Relaxed structures: R3m NiS(11-20) on C2/c Y2SiO5(20-1)

7 cells of NiS(11-20) on 2 of Y2SiO5(20-1), with [1-10-4] along [010]; the film is strained by +3.3% and −2.8% in the plane and +0.1% along its normal. The learned potential PET-MAD placed the film on the substrate, for up to three pairs of terminations. DFT then relaxed up to 6 Å on each side of the interface, with the rest of the substrate held and the rest of the film rigid, and the same atoms of each slab alone.

The strained slab of R3m NiS(11-20) alone (63 Ni and 63 S atoms), relaxed in r2SCAN+rVV10:
126
Lattice="6.704 0 0 0 17.875 0 0 0 26.88" pbc="T T F"
S 2.039 2.116 7.15
S 0.186 4.723 7.225
S 4.923 7.241 7.155
S 3.066 9.819 7.226
S 1.137 12.395 7.183
S 5.894 14.897 7.178
S 4.009 17.496 7.219
Ni 3.716 1.449 8.29
Ni 1.803 3.88 8.324
Ni 6.592 6.552 8.291
Ni 4.698 9.005 8.339
Ni 2.77 11.629 8.329
Ni 0.845 14.181 8.325
Ni 5.623 16.669 8.335
S 5.77 1.922 8.949
S 3.857 4.443 8.921
S 1.943 7.022 8.95
S 0.049 9.559 8.912
S 4.822 12.112 8.941
S 2.906 14.691 8.938
S 0.979 17.216 8.929
Ni 1.285 1.556 9.139
Ni 4.16 6.662 9.132
Ni 0.334 11.795 9.142
Ni 6.082 4.176 9.2
Ni 2.265 9.263 9.197
Ni 5.129 14.329 9.158
Ni 3.203 16.947 9.195
S 3.077 1.249 10.515
S 1.175 3.821 10.543
S 5.952 6.354 10.511
S 2.124 11.464 10.527
S 0.211 14.024 10.538
S 5.001 16.586 10.546
Ni 6.389 0.436 10.569
Ni 4.472 2.983 10.569
Ni 2.562 5.544 10.567
Ni 0.645 8.089 10.567
S 4.054 8.922 10.553
Ni 5.444 10.639 10.555
Ni 3.511 13.2 10.562
Ni 1.602 15.752 10.567
Ni 1.338 1.815 11.729
Ni 6.125 4.366 11.743
Ni 4.214 6.916 11.73
Ni 2.295 9.475 11.744
Ni 0.378 12.024 11.731
Ni 5.165 14.582 11.735
Ni 3.25 17.134 11.743
S 5.785 2.142 12.125
S 3.871 4.699 12.126
S 1.956 7.251 12.125
S 0.042 9.806 12.126
S 4.826 12.362 12.122
S 2.909 14.911 12.127
S 0.997 17.47 12.126
S 2.426 2.142 13.659
S 0.511 4.696 13.659
S 5.3 7.249 13.659
S 3.384 9.803 13.659
S 1.469 12.356 13.659
S 6.257 14.91 13.659
S 4.342 17.463 13.659
Ni 4.666 1.812 14
Ni 2.751 4.365 14
Ni 0.835 6.919 14
Ni 5.624 9.472 14
Ni 3.708 12.026 14
Ni 1.793 14.579 14
Ni 6.582 17.133 14
Ni 3.024 0.472 15.252
S 6.43 1.291 15.251
Ni 1.109 3.026 15.252
S 4.514 3.845 15.251
Ni 5.897 5.579 15.252
S 2.599 6.398 15.251
Ni 3.982 8.133 15.252
S 0.683 8.952 15.251
Ni 2.066 10.687 15.252
S 5.472 11.505 15.251
Ni 0.151 13.24 15.252
S 3.557 14.059 15.251
Ni 4.94 15.794 15.252
S 1.641 16.613 15.251
Ni 4.657 1.836 16.482
Ni 2.741 4.39 16.482
Ni 0.826 6.943 16.482
Ni 5.615 9.497 16.482
Ni 3.699 12.05 16.482
Ni 1.784 14.604 16.482
Ni 6.572 17.158 16.482
S 2.442 2.055 16.815
S 0.527 4.609 16.815
S 5.315 7.162 16.815
S 3.4 9.716 16.815
S 1.485 12.27 16.815
S 6.273 14.823 16.815
S 4.358 17.377 16.815
S 5.449 2.349 18.483
S 3.533 4.903 18.483
S 1.618 7.456 18.483
S 6.407 10.01 18.483
S 4.491 12.563 18.483
S 2.576 15.117 18.483
S 0.66 17.67 18.483
Ni 1.919 1.456 18.84
Ni 0.003 4.009 18.84
Ni 4.792 6.563 18.84
Ni 2.876 9.117 18.84
Ni 0.961 11.67 18.84
Ni 5.75 14.224 18.84
Ni 3.834 16.777 18.84
Ni 5.575 0.414 19.452
Ni 3.659 2.968 19.452
Ni 1.744 5.522 19.452
Ni 6.532 8.075 19.452
Ni 4.617 10.629 19.452
Ni 2.701 13.182 19.452
Ni 0.786 15.736 19.452
S 3.516 0.815 20.209
S 1.601 3.368 20.209
S 6.389 5.922 20.209
S 4.474 8.476 20.209
S 2.558 11.029 20.209
S 0.643 13.583 20.209
S 5.431 16.136 20.209

The interface (63 Ni, 120 O, 63 S, 24 Si and 48 Y atoms), relaxed in r2SCAN+rVV10:
318
Lattice="6.704 0 0 0 17.875 0 0 0 50.4" pbc="T T F"
O 3.131 0.918 7.595
O 6.483 9.856 7.595
O 0.349 5.807 8.147
O 3.701 14.744 8.147
Y 4.958 5.235 8.534
Y 1.606 14.173 8.534
O 3.585 3.387 8.629
O 4.934 7.508 8.552
O 0.233 12.325 8.629
O 1.582 16.445 8.552
Si 2.755 1.951 8.747
Y 0.362 7.988 8.723
Si 6.107 10.889 8.747
Y 3.714 16.925 8.723
O 2.525 8.719 8.97
O 5.877 17.656 8.97
O 1.224 2.347 9.22
O 4.576 11.284 9.22
Si 3.66 7.705 9.543
Si 0.308 16.643 9.543
Y 5.622 1.935 9.614
O 3.182 6.132 9.566
Y 2.27 10.873 9.614
O 6.534 15.07 9.566
Y 1.448 4.76 9.702
Y 4.8 13.697 9.702
O 3.427 1.187 10.078
O 5.942 4.146 10.083
O 0.075 10.125 10.078
O 2.59 13.084 10.083
O 0.807 6.858 10.7
O 4.159 15.795 10.7
O 4.192 8.215 10.986
O 0.84 17.152 10.986
O 6.092 1.834 11.648
O 2.74 10.772 11.648
Y 1.714 1.258 11.792
Y 5.066 10.195 11.792
O 1.453 3.858 11.973
O 4.805 12.796 11.973
Y 5.89 4.036 12.319
Si 0.591 7.222 12.253
Y 2.538 12.974 12.319
Si 3.943 16.159 12.253
O 3.839 4.965 12.42
O 0.487 13.903 12.42
O 6.633 8.68 12.529
O 3.281 17.618 12.529
O 3.361 2.421 12.876
O 6.266 6.15 12.906
O 0.009 11.358 12.876
O 2.914 15.087 12.906
Si 2.741 3.924 13.009
Y 4.201 7.116 12.994
Si 6.093 12.862 13.009
Y 0.849 16.053 12.994
O 1.938 7.293 13.204
O 5.29 16.231 13.204
Y 5.062 0.92 13.396
Y 1.71 9.857 13.396
O 0.649 0.375 13.604
O 4.001 9.313 13.604
O 5.722 2.968 14.269
O 2.37 11.906 14.269
O 2.37 4.363 14.517
O 5.722 13.301 14.517
O 4.001 6.956 15.182
O 0.649 15.894 15.182
Y 1.71 6.412 15.39
Y 5.062 15.349 15.39
O 5.29 0.038 15.582
O 1.938 8.976 15.582
Y 0.849 0.216 15.792
Si 6.093 3.407 15.777
Y 4.201 9.153 15.792
Si 2.741 12.345 15.777
O 2.914 1.182 15.88
O 0.009 4.911 15.91
O 6.266 10.119 15.88
O 3.361 13.848 15.91
O 0.438 2.356 16.445
O 6.695 7.564 16.415
O 3.79 11.293 16.445
O 3.344 16.502 16.415
Si 3.963 0.131 16.548
Y 2.503 3.322 16.534
Si 0.611 9.068 16.548
Y 5.855 12.259 16.534
O 4.766 3.5 16.744
O 1.414 12.437 16.744
Y 4.994 6.064 16.936
Y 1.642 15.001 16.936
O 2.703 5.519 17.144
O 6.055 14.457 17.144
O 4.334 8.112 17.809
O 0.982 17.049 17.809
O 4.334 0.57 18.056
O 0.982 9.507 18.056
O 2.703 3.162 18.721
O 6.055 12.1 18.721
Y 4.994 2.618 18.929
Y 1.642 11.555 18.929
O 4.766 5.182 19.121
O 1.414 14.119 19.121
Y 2.503 5.36 19.331
Si 3.963 8.551 19.316
Y 5.855 14.297 19.331
Si 0.611 17.488 19.316
O 6.695 1.117 19.45
O 0.438 6.325 19.419
O 3.344 10.054 19.45
O 3.79 15.263 19.419
O 0.009 3.771 19.954
O 2.914 7.5 19.985
O 3.361 12.708 19.954
O 6.266 16.437 19.985
Si 6.093 5.274 20.088
Y 0.849 8.466 20.073
Si 2.741 14.212 20.088
Y 4.201 17.403 20.073
O 5.29 8.643 20.283
O 1.938 17.581 20.283
Y 1.71 2.27 20.475
Y 5.062 11.207 20.475
O 4.001 1.725 20.683
O 0.649 10.663 20.683
O 2.37 4.318 21.348
O 5.722 13.255 21.348
O 5.722 5.713 21.595
O 2.37 14.651 21.595
O 0.649 8.306 22.26
O 4.001 17.244 22.26
Y 5.062 7.761 22.468
Y 1.71 16.699 22.468
O 1.938 1.388 22.66
O 5.29 10.326 22.66
Si 6.151 13.703 22.849
Y 4.221 1.538 22.857
O 6.251 2.61 22.861
Si 2.715 4.722 22.862
Y 0.858 10.525 22.853
O 0.013 15.222 22.928
O 3.378 6.217 23.003
O 2.953 11.431 23.026
O 6.585 0.042 23.238
O 0.562 12.682 23.438
Si 0.547 1.504 23.514
O 3.776 3.686 23.522
Y 5.788 4.717 23.621
O 3.401 8.885 23.607
Y 2.621 13.584 23.593
Si 4.01 10.398 23.703
O 1.351 4.803 23.766
Y 1.657 7.399 23.937
O 4.888 13.754 23.924
Y 5.089 16.369 24.052
O 2.762 15.756 24.238
O 6.033 6.94 24.286
O 0.846 9.435 24.807
O 4.325 0.442 24.87
O 0.775 1.848 25.062
O 4.34 10.834 25.233
O 0.153 16.518 25.796
O 5.925 4.702 25.858
O 1.566 6.408 25.924
O 2.767 13.447 25.873
Y 1.529 3.873 25.989
O 3.243 2.483 26.196
Y 4.99 12.972 26.191
Si 3.744 0.94 26.297
Si 0.525 10.024 26.27
O 0.02 11.58 26.342
Y 2.366 15.667 26.317
Y 6.046 6.834 26.455
O 4.692 15.34 26.591
O 2.559 17.826 26.784
Y 0.441 0.76 27.027
O 3.774 7.531 26.959
O 6.158 9.041 27.008
O 1.926 10.204 27.073
O 0.338 14.271 27.133
Si 6.215 15.701 27.087
Si 2.56 6.46 27.241
Y 4.039 9.783 27.214
Y 4.95 3.428 27.315
O 3.194 4.958 27.328
O 4.972 1.112 27.353
O 0.378 2.888 27.467
Y 1.76 12.428 27.507
O 3.98 11.89 27.946
O 1.361 6.731 28.314
O 6.644 16.685 28.293
S 2.857 16.543 29.565
S 0.072 11.729 29.743
S 1.061 1.503 29.802
S 5.767 4.128 29.85
S 4.828 14.37 29.784
S 3.983 6.734 29.919
S 2.05 9.307 29.88
Ni 4.593 12.038 29.933
Ni 0.763 17.058 30.105
Ni 1.791 6.976 30.159
Ni 5.64 1.816 30.296
Ni 6.581 9.512 30.285
Ni 2.698 14.49 30.288
Ni 3.666 4.447 30.372
S 2.851 12.49 31.134
S 3.775 2.348 31.204
S 6.677 7.484 31.23
S 5.686 17.655 31.197
S 4.75 10.044 31.31
S 0.886 15.087 31.29
S 1.85 4.984 31.392
Ni 6.104 13.468 31.377
Ni 4.203 16.06 31.377
Ni 2.271 0.761 31.453
Ni 0.408 3.346 31.517
Ni 5.225 5.879 31.538
Ni 3.299 8.393 31.483
Ni 1.392 10.943 31.464
Ni 4.489 12.195 32.587
Ni 0.643 17.359 32.637
Ni 1.617 7.136 32.662
Ni 5.416 2.133 32.765
Ni 3.547 4.679 32.821
Ni 6.426 9.757 32.767
Ni 2.563 14.896 32.764
S 2.916 17.102 32.948
S 0.928 1.726 33.01
S 3.882 6.866 33.033
S 1.939 9.358 33.03
S 0.057 11.968 32.97
S 4.771 14.456 32.976
S 5.763 4.298 33.064
S 3.357 11.945 34.531
S 6.228 17.047 34.542
S 4.301 1.739 34.583
S 2.395 4.293 34.603
S 0.489 6.847 34.565
S 5.281 9.412 34.587
S 1.445 14.52 34.585
Ni 2.075 2.071 34.914
Ni 0.16 4.624 34.914
Ni 4.948 7.178 34.914
Ni 3.033 9.731 34.914
Ni 1.117 12.285 34.914
Ni 5.906 14.838 34.914
Ni 3.99 17.392 34.914
S 2.227 0.037 36.166
Ni 5.632 0.856 36.166
S 0.311 2.591 36.166
Ni 3.717 3.41 36.166
S 5.1 5.144 36.166
Ni 1.802 5.963 36.166
S 3.185 7.698 36.166
Ni 6.59 8.517 36.166
S 1.269 10.252 36.166
Ni 4.675 11.07 36.166
S 6.058 12.805 36.166
Ni 2.759 13.624 36.166
S 4.142 15.359 36.166
Ni 0.844 16.178 36.166
Ni 2.075 2.072 37.42
Ni 0.159 4.625 37.42
Ni 4.948 7.179 37.42
Ni 3.032 9.732 37.42
Ni 1.117 12.286 37.42
Ni 5.905 14.84 37.42
Ni 3.99 17.393 37.42
S 4.316 1.741 37.758
S 2.4 4.294 37.758
S 0.485 6.848 37.758
S 5.273 9.401 37.758
S 3.358 11.955 37.758
S 1.442 14.509 37.758
S 6.231 17.062 37.758
S 1.04 1.712 39.351
S 5.829 4.266 39.351
S 3.914 6.819 39.351
S 1.998 9.373 39.351
S 0.083 11.926 39.351
S 4.871 14.48 39.351
S 2.956 17.034 39.351
Ni 5.473 2.129 39.534
Ni 3.558 4.683 39.534
Ni 1.642 7.236 39.534
Ni 6.431 9.79 39.534
Ni 4.515 12.343 39.534
Ni 2.6 14.897 39.534
Ni 0.684 17.451 39.534
Ni 2.359 0.641 40.875
Ni 0.443 3.194 40.875
Ni 5.232 5.748 40.875
Ni 3.316 8.301 40.875
Ni 1.401 10.855 40.875
Ni 6.189 13.408 40.875
Ni 4.274 15.962 40.875
S 4.083 1.843 41.219
S 2.168 4.396 41.219
S 0.252 6.95 41.219
S 5.041 9.504 41.219
S 3.126 12.057 41.219
S 1.21 14.611 41.219
S 5.999 17.164 41.219
Ni 5.978 1.265 42.054
Ni 4.063 3.819 42.054
Ni 2.147 6.372 42.054
Ni 0.232 8.926 42.054
Ni 5.02 11.48 42.054
Ni 3.105 14.033 42.054
Ni 1.19 16.587 42.054
S 1.268 0.772 42.793
S 6.056 3.325 42.793
S 4.141 5.879 42.793
S 2.225 8.432 42.793
S 0.31 10.986 42.793
S 5.099 13.54 42.793
S 3.183 16.093 42.793

The strained slab of R3m NiS(11-20) alone (63 Ni and 63 S atoms), relaxed in r2SCAN+rVV10:
126
Lattice="6.704 0 0 0 17.875 0 0 0 26.88" pbc="T T F"
S 1.254 0.9 6.807
S 6.042 3.454 6.807
S 4.127 6.007 6.807
S 2.211 8.561 6.807
S 0.296 11.114 6.807
S 5.084 13.668 6.807
S 3.169 16.221 6.807
Ni 5.952 1.379 7.52
Ni 4.037 3.932 7.52
Ni 2.121 6.486 7.52
Ni 0.206 9.039 7.52
Ni 4.994 11.593 7.52
Ni 3.079 14.146 7.52
Ni 1.163 16.7 7.52
S 4.045 1.946 8.369
S 2.13 4.5 8.369
S 0.215 7.053 8.369
S 5.003 9.607 8.369
S 3.088 12.16 8.369
S 1.172 14.714 8.369
S 5.961 17.267 8.369
Ni 2.338 0.715 8.732
Ni 0.423 3.268 8.732
Ni 5.212 5.822 8.732
Ni 3.296 8.376 8.732
Ni 1.381 10.929 8.732
Ni 6.169 13.483 8.732
Ni 4.254 16.036 8.732
Ni 5.471 2.156 10.043
Ni 3.555 4.71 10.043
Ni 1.64 7.263 10.043
Ni 6.428 9.817 10.043
Ni 4.513 12.37 10.043
Ni 2.598 14.924 10.043
Ni 0.682 17.477 10.043
S 1.002 1.776 10.255
S 5.791 4.33 10.255
S 3.876 6.883 10.255
S 1.96 9.437 10.255
S 0.045 11.99 10.255
S 4.833 14.544 10.255
S 2.918 17.098 10.255
S 4.295 1.797 11.839
S 2.38 4.35 11.839
S 0.465 6.904 11.839
S 5.253 9.457 11.839
S 3.338 12.011 11.839
S 1.422 14.565 11.839
S 6.211 17.118 11.839
Ni 2.06 2.133 12.184
Ni 0.145 4.687 12.184
Ni 4.933 7.24 12.184
Ni 3.018 9.794 12.184
Ni 1.102 12.348 12.184
Ni 5.891 14.901 12.184
Ni 3.976 17.455 12.184
S 2.212 0.1 13.436
Ni 5.618 0.919 13.436
S 0.297 2.654 13.436
Ni 3.702 3.473 13.436
S 5.085 5.207 13.436
Ni 1.787 6.026 13.436
S 3.17 7.761 13.436
Ni 6.575 8.58 13.436
S 1.254 10.314 13.436
Ni 4.66 11.133 13.436
S 6.043 12.868 13.436
Ni 2.744 13.687 13.436
S 4.128 15.421 13.436
Ni 0.829 16.24 13.436
Ni 2.06 2.134 14.691
Ni 0.144 4.688 14.691
Ni 4.933 7.242 14.691
Ni 3.018 9.795 14.691
Ni 1.102 12.349 14.691
Ni 5.891 14.902 14.691
Ni 3.975 17.456 14.691
S 4.301 1.803 15.028
S 2.385 4.357 15.028
S 0.47 6.911 15.028
S 5.258 9.464 15.028
S 3.343 12.018 15.028
S 1.427 14.571 15.028
S 6.216 17.125 15.028
S 1.026 1.775 16.621
S 5.814 4.328 16.621
S 3.899 6.882 16.621
S 1.983 9.436 16.621
S 0.068 11.989 16.621
S 4.856 14.543 16.621
S 2.941 17.096 16.621
Ni 5.458 2.192 16.804
Ni 3.543 4.745 16.804
Ni 1.627 7.299 16.804
Ni 6.416 9.852 16.804
Ni 4.5 12.406 16.804
Ni 2.585 14.96 16.804
Ni 0.67 17.513 16.804
Ni 2.344 0.703 18.145
Ni 0.428 3.257 18.145
Ni 5.217 5.81 18.145
Ni 3.301 8.364 18.145
Ni 1.386 10.918 18.145
Ni 6.175 13.471 18.145
Ni 4.259 16.025 18.145
S 4.068 1.906 18.489
S 2.153 4.459 18.489
S 0.238 7.013 18.489
S 5.026 9.566 18.489
S 3.111 12.12 18.489
S 1.195 14.674 18.489
S 5.984 17.227 18.489
Ni 5.963 1.328 19.324
Ni 4.048 3.882 19.324
Ni 2.132 6.435 19.324
Ni 0.217 8.989 19.324
Ni 5.006 11.542 19.324
Ni 3.09 14.096 19.324
Ni 1.175 16.649 19.324
S 1.253 0.834 20.063
S 6.041 3.388 20.063
S 4.126 5.942 20.063
S 2.211 8.495 20.063
S 0.295 11.049 20.063
S 5.084 13.602 20.063
S 3.168 16.156 20.063

The interface (63 Ni, 120 O, 63 S, 24 Si and 48 Y atoms), relaxed in r2SCAN+rVV10:
318
Lattice="6.704 0 0 0 17.875 0 0 0 50.4" pbc="T T F"
O 3.131 0.918 7.644
O 6.483 9.856 7.644
O 0.349 5.807 8.196
O 3.701 14.744 8.196
Y 4.958 5.235 8.583
O 4.934 7.508 8.601
Y 1.606 14.173 8.583
O 1.582 16.445 8.601
O 3.585 3.387 8.678
O 0.233 12.325 8.678
Si 2.755 1.951 8.797
Y 0.362 7.988 8.772
Si 6.107 10.889 8.797
Y 3.714 16.925 8.772
O 2.525 8.719 9.02
O 5.877 17.656 9.02
O 1.224 2.347 9.269
O 4.576 11.284 9.269
O 3.182 6.132 9.615
Si 3.66 7.705 9.592
O 6.534 15.07 9.615
Si 0.308 16.643 9.592
Y 5.622 1.935 9.664
Y 2.27 10.873 9.664
Y 1.448 4.76 9.751
Y 4.8 13.697 9.751
O 3.427 1.187 10.128
O 5.942 4.146 10.133
O 0.075 10.125 10.128
O 2.59 13.084 10.133
O 0.807 6.858 10.749
O 4.159 15.795 10.749
O 4.192 8.215 11.035
O 0.84 17.152 11.035
O 6.092 1.834 11.698
O 2.74 10.772 11.698
Y 1.714 1.258 11.842
Y 5.066 10.195 11.842
O 1.453 3.858 12.022
O 4.805 12.796 12.022
Si 0.591 7.222 12.302
Si 3.943 16.159 12.302
Y 5.89 4.036 12.368
Y 2.538 12.974 12.368
O 3.839 4.965 12.469
O 0.487 13.903 12.469
O 6.633 8.68 12.578
O 3.281 17.618 12.578
O 3.361 2.421 12.925
O 0.009 11.358 12.925
O 6.266 6.15 12.955
Y 4.201 7.116 13.044
O 2.914 15.087 12.955
Y 0.849 16.053 13.044
Si 2.741 3.924 13.058
Si 6.093 12.862 13.058
O 1.938 7.293 13.254
O 5.29 16.231 13.254
Y 5.062 0.92 13.446
Y 1.71 9.857 13.446
O 0.649 0.375 13.654
O 4.001 9.313 13.654
O 5.722 2.968 14.319
O 2.37 11.906 14.319
O 2.37 4.363 14.566
O 5.722 13.301 14.566
O 4.001 6.956 15.231
O 0.649 15.894 15.231
Y 1.71 6.412 15.439
Y 5.062 15.349 15.439
O 5.29 0.038 15.631
O 1.938 8.976 15.631
Y 0.849 0.216 15.841
Si 6.093 3.407 15.826
Y 4.201 9.153 15.841
Si 2.741 12.345 15.826
O 2.914 1.182 15.929
O 6.266 10.119 15.929
O 0.009 4.911 15.96
O 3.361 13.848 15.96
O 0.438 2.356 16.495
O 6.695 7.564 16.464
O 3.79 11.293 16.495
O 3.344 16.502 16.464
Si 3.963 0.131 16.598
Y 2.503 3.322 16.583
Si 0.611 9.068 16.598
Y 5.855 12.259 16.583
O 4.766 3.5 16.793
O 1.414 12.437 16.793
Y 4.994 6.064 16.985
Y 1.642 15.001 16.985
O 2.703 5.519 17.193
O 6.055 14.457 17.193
O 4.334 8.112 17.858
O 0.982 17.049 17.858
O 4.334 0.57 18.105
O 0.982 9.507 18.105
O 2.703 3.162 18.77
O 6.055 12.1 18.77
Y 4.994 2.618 18.978
Y 1.642 11.555 18.978
O 4.766 5.182 19.17
O 1.414 14.119 19.17
Y 2.503 5.36 19.38
Si 3.963 8.551 19.366
Y 5.855 14.297 19.38
Si 0.611 17.488 19.366
O 6.695 1.117 19.499
O 0.438 6.325 19.469
O 3.344 10.054 19.499
O 3.79 15.263 19.469
O 0.009 3.771 20.004
O 2.914 7.5 20.034
O 3.361 12.708 20.004
O 6.266 16.437 20.034
Si 6.093 5.274 20.137
Y 0.849 8.466 20.122
Si 2.741 14.212 20.137
Y 4.201 17.403 20.122
O 5.29 8.643 20.332
O 1.938 17.581 20.332
Y 1.71 2.27 20.524
Y 5.062 11.207 20.524
O 4.001 1.725 20.732
O 0.649 10.663 20.732
O 2.37 4.318 21.397
O 5.722 13.255 21.397
O 5.722 5.713 21.645
O 2.37 14.651 21.645
O 0.649 8.306 22.309
O 4.001 17.244 22.309
Y 5.062 7.761 22.518
Y 1.71 16.699 22.518
O 1.938 1.388 22.71
O 5.29 10.326 22.71
Y 4.221 1.538 22.907
O 6.253 2.611 22.921
Si 2.715 4.721 22.913
Y 0.857 10.52 22.908
Si 6.153 13.703 22.896
O 0.013 15.222 22.969
O 3.383 6.214 23.053
O 2.953 11.425 23.079
O 6.582 0.047 23.285
O 0.561 12.681 23.489
Si 0.551 1.504 23.569
O 3.769 3.682 23.584
Y 2.625 13.576 23.635
Y 5.79 4.714 23.674
O 3.401 8.88 23.655
O 1.352 4.812 23.817
Si 4.011 10.393 23.764
Y 1.659 7.396 23.989
O 4.89 13.757 23.97
Y 5.09 16.37 24.092
O 6.031 6.932 24.329
O 2.762 15.751 24.279
O 4.283 0.432 24.899
O 0.845 9.43 24.863
O 0.794 1.845 25.116
O 4.33 10.826 25.296
O 0.154 16.524 25.812
O 5.947 4.685 25.906
O 2.77 13.443 25.905
Y 1.552 3.876 26.042
O 1.569 6.431 25.987
Y 4.978 12.96 26.227
O 3.231 2.443 26.31
Si 0.528 9.998 26.336
Y 2.365 15.654 26.348
Si 3.769 0.91 26.357
O 6.696 11.547 26.416
Y 6.028 6.827 26.487
O 4.693 15.341 26.653
O 2.613 17.78 26.888
O 3.814 7.539 27.001
Y 0.511 0.784 27.096
O 6.165 9.014 27.069
O 1.931 10.19 27.134
O 0.345 14.26 27.116
Si 6.23 15.693 27.093
O 3.228 4.965 27.308
Si 2.607 6.469 27.274
Y 4.046 9.777 27.338
O 5.042 1.082 27.351
Y 4.975 3.407 27.369
O 0.415 2.903 27.545
Y 1.722 12.418 27.534
O 3.957 11.936 28.003
O 0.05 16.645 28.294
O 1.469 6.757 28.392
S 1.104 1.297 29.921
S 5.651 3.963 29.949
Ni 1.029 7.595 29.928
S 2.618 9.02 29.916
Ni 3.806 12.509 29.86
S 5.174 14.142 29.892
S 3.369 16.72 29.877
S 4.481 6.472 30.016
S 0.54 11.495 29.97
Ni 0.183 17.147 30.136
Ni 6.218 9.666 30.448
Ni 2.626 14.794 30.464
Ni 3.632 4.55 30.605
Ni 5.727 1.966 30.809
Ni 6.3 5.779 31.044
Ni 2.893 0.611 31.078
Ni 2.375 10.859 31.078
Ni 0.312 13.418 31.095
Ni 4.278 8.293 31.212
Ni 4.999 15.932 31.161
Ni 1.545 2.966 31.35
S 0.849 15.471 31.47
S 3.75 2.55 31.585
S 1.744 5.093 31.572
S 6.574 7.843 31.645
S 4.59 10.401 31.576
S 2.692 12.927 31.614
S 5.751 0.017 31.712
S 2.209 0.173 33.145
S 0.303 2.732 33.145
S 3.154 7.846 33.128
S 1.264 10.429 33.125
S 6.034 12.991 33.108
S 5.096 5.33 33.151
S 4.102 15.512 33.153
Ni 4.769 3.058 33.5
Ni 2.84 5.605 33.474
Ni 0.95 8.185 33.52
Ni 5.713 10.746 33.471
Ni 3.816 13.273 33.507
Ni 1.871 15.812 33.467
Ni 0.026 0.454 33.575
S 4.918 1.01 34.739
S 3.008 3.584 34.741
Ni 6.401 4.409 34.744
S 1.089 6.134 34.734
Ni 4.483 6.952 34.73
S 5.869 8.701 34.749
Ni 2.576 9.519 34.742
S 3.962 11.246 34.74
Ni 0.65 12.059 34.725
S 2.034 13.789 34.737
Ni 5.445 14.621 34.736
Ni 3.53 17.148 34.737
Ni 1.641 1.847 34.764
S 0.135 16.328 34.757
Ni 6.681 0.511 35.996
Ni 4.766 3.065 35.996
Ni 2.851 5.619 35.996
Ni 0.935 8.172 35.996
Ni 5.724 10.726 35.996
Ni 3.808 13.279 35.996
Ni 1.893 15.833 35.996
S 2.218 0.18 36.334
S 0.303 2.734 36.334
S 5.091 5.287 36.334
S 3.176 7.841 36.334
S 1.26 10.395 36.334
S 6.049 12.948 36.334
S 4.134 15.502 36.334
S 5.569 0.18 37.889
S 3.654 2.733 37.889
S 1.739 5.287 37.889
S 6.527 7.84 37.889
S 4.612 10.394 37.889
S 2.696 12.947 37.889
S 0.781 15.501 37.889
Ni 3.34 0.51 38.274
Ni 1.424 3.064 38.274
Ni 6.213 5.617 38.274
Ni 4.297 8.171 38.274
Ni 2.382 10.724 38.274
Ni 0.466 13.278 38.274
Ni 5.255 15.832 38.274
S 1.578 1.069 39.447
S 6.367 3.623 39.447
S 4.451 6.176 39.447
S 2.536 8.73 39.447
S 0.62 11.283 39.447
S 5.409 13.837 39.447
S 3.494 16.39 39.447
Ni 4.936 1.946 39.502
Ni 3.021 4.5 39.502
Ni 1.105 7.053 39.502
Ni 5.894 9.607 39.502
Ni 3.979 12.16 39.502
Ni 2.063 14.714 39.502
Ni 0.148 17.267 39.502
Ni 3.326 0.779 40.887
Ni 1.411 3.333 40.887
Ni 6.199 5.886 40.887
Ni 4.284 8.44 40.887
Ni 2.369 10.993 40.887
Ni 0.453 13.547 40.887
Ni 5.242 16.101 40.887
S 5.531 0.422 41.084
S 3.616 2.975 41.084
S 1.7 5.529 41.084
S 6.489 8.082 41.084
S 4.573 10.636 41.084
S 2.658 13.189 41.084
S 0.743 15.743 41.084
Ni 0.889 0.901 41.637
Ni 5.678 3.455 41.637
Ni 3.763 6.008 41.637
Ni 1.847 8.562 41.637
Ni 6.636 11.116 41.637
Ni 4.72 13.669 41.637
Ni 2.805 16.223 41.637
S 2.512 0.105 42.804
S 0.596 2.659 42.804
S 5.385 5.212 42.804
S 3.47 7.766 42.804
S 1.554 10.32 42.804
S 6.343 12.873 42.804
S 4.427 15.427 42.804
